Relaxed structures from a DFT study of P substituting for Ru at the Σ3 (112)[1-10] symmetric tilt grain boundary in CsCl-type RuAl

They can include metastable forms and reference structures, such as a clean host or a free molecule. Learned potentials proposed many of the starting structures, and made any amorphous part.

A slab (Al88PRu87, net moment 5.1 μB), relaxed in r2SCAN with the first 24 atoms held:
176
Lattice="8.4373 5.1668 0 -8.4373 5.1668 0 0 0 38.54" pbc="T T F"
Al -1.054 2.571 17.3
Al 3.165 2.571 17.3
Al -1.054 7.738 17.3
Al 3.165 7.738 17.3
Ru -5.272 5.135 17.399
Ru -1.054 5.135 17.399
Ru 3.165 5.136 17.399
Ru 7.383 5.135 17.399
Al 1.055 0.956 18.665
Ru -3.163 3.521 18.657
Ru 1.055 3.522 18.657
Ru 5.274 3.521 18.657
Al -3.163 6.123 18.665
Al 1.055 6.123 18.665
Al 5.274 6.123 18.665
Ru 1.055 8.688 18.657
Ru -5.272 5.139 19.915
Ru -1.054 5.139 19.915
Ru 3.165 5.139 19.915
Ru 7.383 5.139 19.915
Al -1.054 2.576 20.02
Al 3.165 2.576 20.02
Al -1.054 7.743 20.02
Al 3.165 7.743 20.02
Ru -3.162 5.276 6.45
Al 1.009 2.39 6.474
Al 1.098 7.556 6.474
Al -3.164 2.796 6.586
Ru -7.403 5.016 6.578
Ru 1.081 5.015 6.577
Al -3.164 7.821 6.594
Ru -5.323 3.514 7.537
Ru -1.007 3.513 7.538
Ru 3.086 3.494 7.543
Ru -0.977 8.663 7.545
Al -1.078 0.931 7.662
Al -5.228 6.077 7.659
Al -1.095 6.077 7.659
Al 3.19 6.099 7.663
Al 5.274 4.334 8.792
Al -3.163 4.364 8.841
Ru 5.274 6.92 8.822
Ru 1.06 1.681 8.863
Ru 1.052 6.848 8.863
Ru -3.162 6.94 8.902
Al 1.043 4.269 8.954
Al 1.067 9.436 8.955
Al -1.041 2.603 10.024
Al 3.152 2.61 10.036
Ru 3.187 5.177 10.041
Ru 7.36 5.179 10.042
Al -1.04 7.776 10.036
Al 3.153 7.769 10.025
Ru -5.266 5.179 10.079
Ru -1.061 5.18 10.08
Al 1.042 0.84 11.295
Ru -3.164 3.446 11.269
Ru 1.052 3.419 11.307
Ru 5.274 3.452 11.259
Al -3.163 6.03 11.307
Al 1.069 6.007 11.295
Al 5.274 6.028 11.286
Ru 1.057 8.586 11.306
Ru -1.06 1.73 12.48
Al -5.269 4.311 12.501
Al -1.059 4.311 12.501
Al 3.169 4.318 12.483
Ru -5.279 6.895 12.482
Ru -1.048 6.896 12.482
Ru 3.17 6.897 12.481
Al -1.06 9.485 12.484
Al -3.164 2.573 13.726
Al 1.051 2.561 13.744
Ru -7.386 5.153 13.729
Ru -3.165 5.16 13.727
Ru 1.056 5.153 13.729
Ru 5.273 5.158 13.726
Al -3.163 7.737 13.719
Al 1.059 7.728 13.744
Al -1.057 0.873 14.909
Ru -5.274 3.447 14.926
Ru -1.054 3.448 14.926
Ru 3.166 3.448 14.917
Al -5.276 6.038 14.909
Al -1.055 6.039 14.909
Al 3.162 6.039 14.909
Ru -1.056 8.616 14.917
Al -3.165 4.266 16.14
Al 1.057 4.266 16.141
Al 5.273 4.264 16.14
Al 1.052 9.433 16.141
Ru 1.054 1.679 16.207
Ru -3.165 6.843 16.199
Ru 1.053 6.846 16.207
Ru 5.272 6.845 16.204
Ru 1.053 1.689 21.119
Ru -3.164 6.855 21.118
Ru 1.054 6.856 21.119
Ru 5.272 6.856 21.118
Al -3.164 4.275 21.175
Al 1.055 4.276 21.177
Al 5.272 4.276 21.177
Al 1.054 9.443 21.177
Al -1.057 0.877 22.401
Ru -5.274 3.457 22.394
Ru -1.055 3.456 22.394
Ru 3.163 3.457 22.398
Al -5.275 6.044 22.4
Al -1.055 6.044 22.402
Al 3.164 6.043 22.401
Ru -1.054 8.625 22.396
Al -3.164 2.581 23.59
Al 1.053 2.584 23.591
Ru -7.384 5.172 23.595
Ru -3.165 5.169 23.59
Ru 1.056 5.172 23.596
Ru 5.273 5.17 23.598
Al -3.164 7.747 23.587
Al 1.056 7.75 23.592
Ru -1.055 1.735 24.826
Al -5.272 4.318 24.818
Al -1.056 4.318 24.817
Al 3.162 4.321 24.833
Ru -5.275 6.904 24.824
Ru -1.052 6.904 24.825
Ru 3.167 6.901 24.826
Al -1.052 9.488 24.832
Al 1.052 0.863 26.034
Ru -3.163 3.44 26.043
Ru 1.049 3.444 26.049
Ru 5.274 3.439 26.039
Al -3.163 6.022 26.019
Al 1.06 6.03 26.034
Al 5.274 6.023 26.037
Ru 1.062 8.611 26.049
Ru -5.273 5.167 27.242
Ru -1.052 5.168 27.24
Al -1.062 2.589 27.259
Al 3.155 2.592 27.251
Ru 3.16 5.172 27.271
Ru 7.389 5.173 27.27
Al -1.042 7.76 27.252
Al 3.174 7.755 27.258
Ru -3.162 6.908 28.442
Ru 1.041 1.741 28.47
Al -3.161 4.334 28.488
Al 1.051 4.337 28.513
Al 5.276 4.319 28.473
Ru 1.071 6.908 28.471
Ru 5.274 6.889 28.481
Al 1.061 9.504 28.513
Al -5.272 6.037 29.606
Al -1.053 6.036 29.605
Al -1.051 0.863 29.7
Ru -5.262 3.463 29.683
Ru -1.064 3.463 29.685
Ru 3.159 3.457 29.678
Al 3.163 6.029 29.701
Ru -1.047 8.623 29.679
Al -3.163 2.708 30.83
Al 1.037 2.674 30.89
Al -3.163 7.839 30.86
Al 1.077 7.841 30.891
Ru 5.275 5.174 31.016
Ru -7.323 5.275 31.012
Ru -3.164 5.328 30.985
Ru 0.994 5.274 31.013
Al 3.081 4.235 32.032
Ru -5.269 6.806 31.989
Ru -1.058 6.805 31.987
Al -0.97 9.4 32.033
Ru -1.097 1.668 32.133
Al -5.204 4.202 32.066
Al -1.124 4.202 32.069
Ru 3.211 6.836 32.134
P 5.277 6.561 32.905
